Relaxed structures: amorphous SiO2/HfO2 with an oxide layer of 75% Tb and 25% Th

Each slab has the added oxide between SiO2 below and HfO2 above. Learned potentials melted, quenched and relaxed it. DFT then relaxed only its middle, for up to 12 steps.

A slab (Hf24O109Si24Tb6Th2), relaxed in r2SCAN:
165
Lattice="10.5 0 0 0 10.5 0 0 0 29" pbc="T T F"
O 8.124 0.929 5.044
O 9.106 3.44 5.245
O 7.974 6.078 5.188
O 0.269 1.223 5.316
O 7.489 8.835 5.261
O 5.513 0.102 5.357
Si 9.298 1.867 5.682
Si 7.098 10.354 5.706
O 2.879 0.58 5.856
O 4.642 2.486 5.949
Si 7.268 7.373 5.941
Si 8.251 4.642 5.966
O 5.643 7.14 5.981
O 1.047 9.253 6.121
Si 1.318 0.357 6.237
Si 4.408 0.924 6.241
O 6.774 4.021 6.166
O 4.247 4.987 6.203
O 2.831 7.26 6.3
Si 5.257 3.793 6.635
Si 4.265 6.544 6.623
Si 1.547 7.996 7.027
O 7.22 0.104 7.318
O 9.171 1.807 7.302
O 0.276 7.023 7.309
O 9.016 5.047 7.356
O 8.074 7.434 7.375
O 4.71 0.629 7.831
O 1.049 0.831 7.773
Si 9.333 6.546 7.93
O 5.75 8.758 8.134
O 5.366 3.629 8.248
O 4.401 6.579 8.245
O 2.059 8.61 8.434
Si 6.03 10.327 8.371
Si 10.263 1.562 8.455
O 2.837 3.448 8.808
O 0.151 3.048 9.025
Si 5.294 7.615 9.156
Si 4.324 3.454 9.447
O 9.533 0.674 9.577
O 9.162 6.492 9.563
Si 1.592 3.043 9.798
O 6.661 7.198 9.913
Si 2.595 8.264 9.939
O 6.418 10.494 9.94
O 1.738 1.453 10.11
O 4.226 8.276 10.164
O 4.499 2.088 10.319
O 2.07 6.859 10.41
O 8.958 8.847 10.532
O 4.451 4.643 10.559
Si 8.154 7.412 10.567
O 2.178 9.473 10.933
Si 9.394 10.365 10.951
O 1.45 3.894 11.121
Si 1.767 0.451 11.354
O 6.963 4.124 11.469
Tb 9.2 4.602 11.501
Si 6.614 10.294 11.56
O 0.208 0.266 11.866
O 8.149 0.397 11.882
Si 4.37 1.777 11.911
Si 5.484 4.453 11.897
Tb 2.508 5.604 11.994
O 8.109 6.623 11.976
O 6.709 8.847 12.231
O 5.504 0.702 12.309
O 2.913 1.127 12.316
O 0.303 5.892 12.373
O 4.646 3.193 12.678
O 5.052 5.822 12.661
O 10.183 8.38 13.245
O 9.246 3.769 13.383
Hf 6.544 7.073 13.524
Si 0.286 6.954 13.596
O 1.954 7.117 13.796
Tb 8.746 9.667 14.131
O 4.952 8.076 14.365
O 7.111 5.508 14.587
Hf 3.087 8.554 14.687
O 10.085 6.232 14.883
Hf 8.871 4.67 14.993
O 7.507 8.152 15.044
O 2.74 10.449 15.042
O 8.697 1.12 15.24
O 6.205 0.082 15.492
O 10.202 9.654 15.832
Tb 4.251 1.303 16.018
Si 7.377 1.051 16.145
Tb 0.587 1.296 16.116
O 9.847 3.354 16.193
O 6.612 2.452 16.332
O 2.424 2.561 16.363
O 3.435 8.045 16.479
Th 5.965 8.58 16.776
O 7.7 0.114 17.538
O 4.362 10.23 17.733
O 8.185 5.071 17.786
Th 9.779 8.787 17.769
O 1.148 7.563 17.922
O 1.328 10.183 17.894
O 4.473 2.294 17.954
O 1.079 4.801 18.049
O 4.279 4.837 17.986
Hf 9.773 3.766 18.134
O 7.658 7.738 18.145
Hf 2.727 3.482 18.172
Tb 6.302 3.599 18.202
O 0.528 2.149 18.271
Hf 2.863 8.675 18.326
O 4.834 7.701 18.574
O 8.363 2.511 18.758
Hf 4.523 0.908 19.498
Hf 1.016 6.21 19.516
Hf 8.104 6.236 19.461
Hf 1.147 0.783 19.568
Hf 7.747 0.82 19.576
Hf 4.344 6.066 19.567
O 2.722 2.067 19.677
O 9.781 7.362 19.651
O 6.143 2.098 19.822
O 2.701 7.322 19.848
O 9.691 10.363 19.817
O 6.27 5.24 19.918
O 2.693 4.795 20.04
O 9.718 4.846 19.986
O 2.812 10.031 20.007
O 6.173 10.078 20.001
O 0.971 0.771 21.666
O 4.471 0.778 21.662
O 7.971 0.779 21.664
O 0.975 6.021 21.669
O 4.472 6.03 21.667
O 7.971 6.031 21.669
O 0.973 3.496 21.86
O 4.472 3.504 21.863
O 7.975 3.505 21.857
O 0.972 8.745 21.851
O 4.473 8.752 21.864
O 7.971 8.752 21.863
Hf 6.223 4.621 22.148
Hf 2.721 9.866 22.144
Hf 6.221 9.869 22.149
Hf 9.723 9.868 22.145
Hf 2.722 4.617 22.152
Hf 9.726 4.619 22.151
Hf 4.471 2.031 23.248
Hf 7.972 2.035 23.247
Hf 0.972 7.283 23.249
Hf 0.971 2.028 23.25
Hf 4.471 7.281 23.253
Hf 7.971 7.284 23.254
O 2.72 0.736 23.616
O 6.219 0.741 23.619
O 9.721 0.738 23.617
O 2.724 5.988 23.623
O 6.22 5.99 23.622
O 9.722 5.99 23.622
O 2.72 3.178 23.68
O 6.224 3.181 23.672
O 9.722 3.18 23.677
O 2.717 8.43 23.675
O 6.222 8.432 23.681
O 9.726 8.432 23.673

A slab (Hf24O109Si24Tb6Th2), relaxed in r2SCAN:
165
Lattice="10.5 0 0 0 10.5 0 0 0 29" pbc="T T F"
O 7.371 4.934 5.082
O 4.651 5.591 5.054
O 1.428 1.684 5.33
O 9.384 2.866 5.324
O 2.756 3.813 5.29
O 6.246 7.569 5.269
O 9.777 0.232 5.594
Si 6.162 5.963 5.572
O 4.251 1.66 5.756
Si 10.389 1.69 5.898
O 6.855 2.518 5.934
Si 8.045 3.649 5.911
Si 3.29 5.213 5.873
O 2.093 6.323 5.885
O 6.211 10.37 5.895
Si 2.782 2.344 5.978
O 8.3 8.687 6.042
O 0.492 8.458 6.232
Si 6.706 8.83 6.215
Si 5.757 1.38 6.37
Si 9.676 9.382 6.478
Si 1.117 7.121 6.924
O 6.214 5.723 7.177
O 8.59 4.231 7.351
O 3.717 4.89 7.403
O 10.267 6.33 7.41
O 10.495 1.789 7.53
O 2.528 2.356 7.597
O 6.161 8.542 7.712
O 5.701 1.542 7.982
O 9.468 9.701 8.048
O 0.676 4.146 8.214
Si 9.78 4.975 8.176
Si 5.046 5.304 8.209
O 2.06 7.514 8.195
Si 1.121 2.605 8.371
Si 7.891 9.038 8.647
O 4.56 6.619 9.101
O 5.325 3.988 9.226
Si 5.375 2.266 9.379
Si 3.217 7.635 9.353
O 8.32 7.752 9.484
O 7.227 10.189 9.524
O 9.177 5.337 9.628
O 3.523 9.222 9.65
O 9.043 1.517 9.833
O 1.159 2.02 9.855
O 4.173 1.377 10.021
O 6.606 2.098 10.398
Si 7.693 0.906 10.485
Si 9.021 6.697 10.541
O 2.621 7.015 10.697
Si 10.343 1.74 10.753
Si 3.852 10.426 10.751
O 0.006 7.17 11.007
O 1.313 4.908 11.523
O 10.021 3.063 11.628
Tb 6.017 5.357 11.594
Si 1.384 6.516 11.598
O 5.12 9.862 11.601
O 0.013 0.482 11.736
O 2.675 0.265 11.811
O 8.055 6.483 11.793
O 7.961 0.368 11.974
Si 0.723 3.756 12.493
O 5.46 7.331 12.588
O 1.889 2.657 12.748
O 4.254 5.091 12.705
O 6.532 3.757 12.836
Si 9.339 0.267 12.886
Si 5.207 8.898 12.924
O 1.725 6.96 13.105
Si 2.429 1.165 13.18
O 9.588 9.31 13.525
O 10.478 4.326 13.794
O 3.788 8.861 13.758
O 3.817 1.378 13.97
O 9.324 1.456 13.951
Hf 3.782 6.589 13.981
O 6.35 9.348 13.977
Tb 8.24 3.548 14.133
Tb 8.058 7.751 14.13
O 1.409 0.496 14.231
Tb 4.773 3.408 14.205
Tb 1.223 8.785 14.465
O 7.804 5.703 14.747
O 3.086 4.848 14.912
O 6.148 1.703 15.069
O 5.077 6.906 15.545
O 2.452 7.251 15.521
O 10.116 7.448 15.46
Tb 4.927 10.424 15.453
Th 1.038 5.334 15.711
O 6.09 4.117 15.955
Th 10.473 1.441 16.145
O 8.57 2.684 16.118
O 7.684 7.916 16.408
O 0.879 3.343 16.451
Hf 6.828 5.984 16.512
O 0.635 9.618 16.486
Hf 6.698 2.402 16.859
O 3.416 9.287 16.897
Hf 9.53 8.523 17.141
Hf 3.671 7.204 17.175
O 5.522 0.702 17.474
O 8.953 10.469 17.636
O 8.381 5.381 17.677
O 2.157 5.852 17.654
O 1.645 1.11 17.838
O 5.19 6.004 17.985
Hf 1.946 9.62 18.283
O 5.459 3.019 18.408
O 7.916 2.573 18.622
O 0.344 8.042 18.57
O 2.927 7.958 18.989
Hf 8.726 4.335 19.299
Hf 8.757 0.976 19.439
Hf 4.947 1.235 19.353
O 10.214 2.728 19.45
Hf 4.935 4.601 19.431
Hf 1.554 6.507 19.488
Hf 1.589 1.985 19.634
O 3.442 2.783 19.705
O 3.195 0.166 19.751
O 0.117 0.183 19.935
O 6.821 0.383 19.945
O 10.398 5.375 19.907
O 6.87 4.877 19.998
O 3.202 5.405 20.027
O 1.605 1.399 21.602
O 5.099 1.397 21.596
O 8.608 1.4 21.594
O 1.605 6.647 21.598
O 5.102 6.648 21.598
O 8.606 6.651 21.596
O 1.603 4.125 21.792
O 5.1 4.127 21.787
O 8.602 4.128 21.789
O 1.605 9.374 21.79
O 5.101 9.376 21.794
O 8.605 9.38 21.79
Hf 3.351 5.246 22.083
Hf 6.851 5.245 22.081
Hf 10.352 5.245 22.081
Hf 3.352 10.495 22.087
Hf 6.853 10.494 22.081
Hf 10.356 10.496 22.083
Hf 1.602 2.661 23.183
Hf 5.101 2.66 23.177
Hf 8.602 2.659 23.176
Hf 1.603 7.91 23.181
Hf 5.102 7.909 23.182
Hf 8.604 7.912 23.178
O 6.853 1.37 23.547
O 10.353 6.622 23.55
O 3.354 1.372 23.556
O 10.353 1.371 23.553
O 3.352 3.813 23.609
O 6.849 3.81 23.603
O 10.35 3.812 23.607
O 3.352 6.62 23.553
O 6.854 6.621 23.55
O 3.351 9.062 23.614
O 6.853 9.061 23.607
O 10.353 9.063 23.608

A slab (Hf24O109Si24Tb6Th2), relaxed in r2SCAN:
165
Lattice="10.5 0 0 0 10.5 0 0 0 30" pbc="T T F"
O 0.847 8.879 5.412
O 0.932 1.259 5.628
O 0.265 6.257 5.739
O 2.784 7.264 5.755
Si 1.23 7.497 6.183
O 1.045 3.868 6.333
Si 0.783 10.255 6.263
O 8.918 4.305 6.401
O 5.348 8.243 6.365
O 4.71 5.647 6.492
Si 10.377 4.962 6.646
Si 4.135 7.156 6.611
Si 1.398 2.364 6.757
O 9.794 10.191 6.86
O 8.168 1.87 6.983
O 4.761 0.127 7.149
O 2.973 2.084 7.059
O 6.418 3.913 7.179
O 2.071 10.156 7.282
Si 7.937 3.423 7.356
Si 5.804 9.42 7.433
O 7.31 9.97 7.364
Si 8.584 0.428 7.607
Si 3.33 0.616 7.688
Si 5.347 4.935 7.808
O 1.03 7.616 7.812
O 0.608 2.029 8.138
O 10.328 5.417 8.208
O 3.703 7.353 8.17
O 4.253 4.157 8.717
O 5.888 6.121 8.83
O 8.192 3.64 8.93
O 5.713 8.797 8.936
Si 0.256 6.779 8.977
O 9.165 0.664 9.129
Si 4.938 7.411 9.227
O 3.46 0.611 9.296
O 9.413 7.657 9.36
Si 0.001 1.476 9.527
Si 3.977 3.661 10.226
O 1.086 0.617 10.342
O 1.099 6.561 10.336
O 2.662 2.749 10.517
O 5.232 2.667 10.459
O 10.093 2.698 10.484
Si 8.681 3.447 10.457
Si 2.62 1.096 10.572
O 4.67 7.325 10.814
Si 9.029 8.275 10.81
O 8.036 9.532 10.878
O 8.92 4.844 11.216
O 3.893 4.869 11.305
O 7.639 2.655 11.417
Si 6.144 2.127 11.64
O 6.362 5.313 11.615
O 8.112 7.239 11.64
O 10.401 8.479 11.629
O 6.171 0.536 11.735
Si 4.907 6.032 11.829
Si 0.982 7.264 11.846
O 3.2 0.587 11.973
Si 7.864 5.736 12.008
O 2.357 7.881 12.332
Si 7.287 9.968 12.263
O 5.397 2.624 13.037
O 0.447 6.264 12.988
O 6.355 8.906 13.07
Tb 3.954 8.969 13.069
O 8.454 0.028 13.231
O 4.829 6.643 13.293
O 7.962 5.729 13.649
Tb 3.034 2.013 13.727
O 1.947 3.772 13.783
Si 5.941 2.463 14.602
O 3.08 10.398 14.592
O 6.446 0.972 14.845
O 7.119 3.522 14.784
Tb 6.413 7.497 14.799
Th 1.385 5.456 14.854
Si 8.078 4.788 14.971
Hf 8.512 0.079 15.21
O 0.444 1.273 15.328
O 4.547 2.639 15.413
O 9.561 4.362 15.404
O 4.547 8.293 15.428
O 3.408 5.664 15.942
O 1.721 8.035 15.947
Hf 1.518 10.198 15.942
O 7.194 9.302 16.009
O 9.948 9.332 16.014
O 7.394 5.756 16.103
Th 4.904 10.364 16.43
O 8.557 1.554 16.526
Hf 10.315 2.71 16.665
O 1.482 3.845 16.694
O 2.842 0.889 17.004
Hf 3.254 7.244 17.152
Tb 3.709 3.795 17.269
Hf 0.012 8.245 17.662
O 5.83 1.026 18.013
Hf 7.692 5.019 18.033
O 4.359 8.702 18.047
O 1.346 9.707 17.954
O 1.455 6.69 18.111
O 6.005 3.927 18.156
O 9.292 6.572 18.163
O 0.211 1.777 18.346
Tb 7.944 0.261 18.389
O 9.358 3.985 18.401
O 3.946 5.781 18.556
O 9.414 9.224 18.932
Hf 2.053 0.855 19.088
O 3.576 2.425 19.11
Hf 0.226 5.637 19.332
O 6.843 9.149 19.325
O 7.116 6.087 19.535
O 7.905 1.944 19.74
Hf 5.547 2.224 19.679
O 3.123 10.104 19.99
Hf 5.191 5.663 20.075
Hf 4.91 9.292 20.054
Hf 9.82 2.363 20.173
Tb 8.373 7.988 20.38
O 0.063 7.147 20.49
O 0.566 0.839 20.595
O 0.424 4.015 20.565
O 5.653 0.54 20.707
O 5.734 3.912 20.739
O 5.396 7.487 20.754
O 4.348 2.218 22.319
O 9.595 2.216 22.316
O 4.343 5.71 22.321
O 9.592 5.71 22.323
O 4.346 9.209 22.322
O 9.594 9.207 22.321
O 1.62 2.213 22.516
O 6.871 2.212 22.511
O 1.618 5.712 22.524
O 6.869 5.71 22.518
O 1.62 9.209 22.519
O 6.87 9.21 22.516
Hf 0.508 0.461 22.803
Hf 5.758 0.462 22.805
Hf 0.505 3.961 22.808
Hf 5.754 3.961 22.804
Hf 0.505 7.461 22.811
Hf 5.755 7.459 22.805
Hf 3.092 2.212 23.903
Hf 8.342 2.212 23.9
Hf 3.091 5.71 23.908
Hf 8.34 5.71 23.906
Hf 3.091 9.21 23.906
Hf 8.34 9.209 23.904
O 1.945 0.462 24.329
O 4.385 0.463 24.275
O 7.195 0.463 24.329
O 9.634 0.464 24.27
O 1.942 3.959 24.335
O 4.383 3.961 24.277
O 7.193 3.96 24.329
O 9.634 3.96 24.28
O 1.942 7.463 24.339
O 4.382 7.46 24.276
O 7.192 7.462 24.332
O 9.632 7.461 24.281
